Relaxed structures: P6/mmm YSi2(11-20) on Fm-3m Au(100)

3 cells of YSi2(11-20) on 10 of Au(100), with [1-10-1] along [010]; the film is strained by +2.0% and −1.4% in the plane and −0.1% along its normal. The learned potential PET-MAD placed the film on the substrate, for up to three pairs of terminations. DFT then relaxed up to 6 Å on each side of the interface, with the rest of the substrate held and the rest of the film rigid, and the same atoms of each slab alone.

The interface (60 Au, 36 Si and 18 Y atoms), relaxed in r2SCAN+rVV10:
114
Lattice="-5.8147 5.8147 0 -8.722 -5.8147 0 0 0 35.84" pbc="T T F"
Au -7.266 -4.367 6.588
Au -10.173 -1.46 6.588
Au -7.266 -1.46 6.588
Au -4.358 -1.46 6.588
Au -10.173 1.448 6.588
Au -7.266 1.448 6.588
Au -4.358 1.448 6.588
Au -1.451 1.448 6.588
Au -7.266 4.355 6.588
Au -4.358 4.355 6.588
Au -8.721 -2.915 8.625
Au -5.814 -2.915 8.625
Au -11.628 -0.007 8.625
Au -8.721 -0.007 8.625
Au -5.814 -0.007 8.625
Au -2.906 -0.007 8.625
Au -8.721 2.9 8.625
Au -5.814 2.9 8.625
Au -2.906 2.9 8.625
Au -5.814 5.807 8.625
Au -10.169 -4.358 10.693
Au -7.262 -4.358 10.693
Au -13.076 -1.451 10.693
Au -10.169 -1.451 10.693
Au -7.262 -1.451 10.693
Au -4.354 -1.451 10.693
Au -10.169 1.457 10.693
Au -7.262 1.457 10.693
Au -4.354 1.457 10.693
Au -7.262 4.364 10.693
Au -5.822 -2.956 12.731
Au -8.728 -2.927 12.744
Au -5.807 0.006 12.715
Au -2.831 0.085 12.703
Au -8.69 2.898 12.679
Au -5.755 2.979 12.722
Au -8.657 -5.755 12.798
Au -11.567 -2.823 12.771
Au -11.631 -0.007 12.8
Au -8.755 -0.038 12.752
Au -4.241 -1.441 14.578
Au -7.238 1.53 14.63
Au -7.285 -1.542 14.709
Au -4.246 1.564 14.698
Au -10.17 1.378 14.804
Au -7.229 4.494 14.759
Au -10.126 -4.282 14.93
Au -13.088 -1.395 14.914
Au -7.247 -4.342 14.965
Au -10.155 -1.471 14.979
Au -5.67 0.002 16.405
Au -8.656 2.967 16.62
Au -5.673 -2.739 16.801
Au -8.504 0.122 16.804
Au -3.015 2.93 16.906
Au -5.908 5.735 16.917
Au -11.672 0.12 17.077
Au -5.853 2.718 17.051
Au -8.708 -2.827 17.236
Au -2.605 -0.529 18.287
Si -9.361 -4.64 18.942
Si -4.048 -2.473 18.876
Si -8.436 -0.989 18.962
Si -2.933 1.808 19.03
Si -7.459 2.88 19.004
Si -10.68 -0.314 19.206
Y -5.68 0.366 19.216
Y -4.684 4.272 19.267
Y -6.636 -3.611 19.352
Si -8.337 -5.168 21.084
Si -5.024 -1.891 21.087
Si -7.321 -1.242 21.057
Si -4.056 1.972 21.121
Si -6.339 2.625 21.11
Y -10.041 -2.555 21.188
Si -11.846 0.037 21.219
Y -9.063 1.35 21.154
Y -2.298 -0.642 21.265
Si -9.383 -4.822 23.146
Y -6.628 -3.529 23.149
Si -3.884 -2.248 23.126
Si -8.388 -0.952 23.128
Y -5.661 0.35 23.15
Si -2.894 1.63 23.145
Si -7.45 2.932 23.136
Si -10.621 -0.305 23.153
Y -4.68 4.205 23.181
Si -8.227 -5.151 25.132
Y -10.018 -2.563 25.124
Si -5.023 -1.915 25.135
Si -7.258 -1.274 25.132
Y -2.265 -0.625 25.124
Si -11.806 0.024 25.135
Y -9.049 1.314 25.124
Si -4.053 1.962 25.135
Si -6.289 2.602 25.132
Si -9.344 -4.83 27.148
Si -3.905 -2.233 27.149
Si -8.375 -0.953 27.148
Si -10.689 -0.295 27.149
Si -2.936 1.643 27.149
Si -7.406 2.923 27.148
Y -6.627 -3.533 27.178
Y -5.658 0.343 27.178
Y -4.689 4.22 27.178
Y -10.021 -2.561 28.959
Y -2.268 -0.623 28.959
Y -9.052 1.315 28.959
Si -8.29 -5.134 29.227
Si -4.97 -1.933 29.229
Si -7.321 -1.257 29.227
Si -11.754 0.005 29.229
Si -4.001 1.944 29.229
Si -6.352 2.619 29.227

The strained slab of P6/mmm YSi2(11-20) alone (36 Si and 18 Y atoms), relaxed in r2SCAN+rVV10:
54
Lattice="-5.8147 5.8147 0 -8.722 -5.8147 0 0 0 24" pbc="T T F"
Si -9.208 -4.736 6.941
Si -3.808 -2.175 6.942
Si -8.239 -0.859 6.941
Si -10.592 -0.236 6.942
Si -2.839 1.702 6.941
Si -7.27 3.018 6.941
Y -6.508 -3.454 7.173
Y -5.538 0.422 7.173
Y -4.569 4.298 7.173
Si -8.139 -5.078 9.006
Y -9.9 -2.486 9.009
Si -4.877 -1.832 9.006
Si -7.17 -1.201 9.006
Y -2.147 -0.548 9.01
Si -11.661 0.106 9.006
Y -8.931 1.391 9.01
Si -3.908 2.044 9.006
Si -6.201 2.675 9.006
Si -9.264 -4.738 11.01
Y -6.508 -3.455 11.038
Si -3.753 -2.172 11.011
Si -8.295 -0.861 11.01
Si -10.536 -0.234 11.011
Y -5.539 0.421 11.038
Si -2.784 1.705 11.011
Si -7.326 3.015 11.01
Y -4.57 4.298 11.038
Si -8.11 -5.074 12.995
Y -9.901 -2.486 12.987
Si -4.905 -1.837 12.998
Si -7.141 -1.197 12.995
Y -2.148 -0.547 12.987
Si -11.689 0.101 12.998
Y -8.931 1.391 12.987
Si -3.936 2.039 12.998
Si -6.172 2.679 12.995
Si -9.227 -4.752 15.011
Y -6.51 -3.456 15.041
Si -3.788 -2.156 15.012
Si -8.258 -0.876 15.011
Si -10.572 -0.218 15.012
Y -5.54 0.421 15.041
Si -2.819 1.72 15.012
Si -7.288 3.001 15.011
Y -4.571 4.297 15.041
Y -9.903 -2.484 16.822
Y -2.15 -0.546 16.822
Y -8.934 1.392 16.822
Si -8.172 -5.057 17.09
Si -4.853 -1.856 17.092
Si -7.203 -1.18 17.09
Si -11.636 0.083 17.092
Si -3.883 2.021 17.092
Si -6.234 2.696 17.09
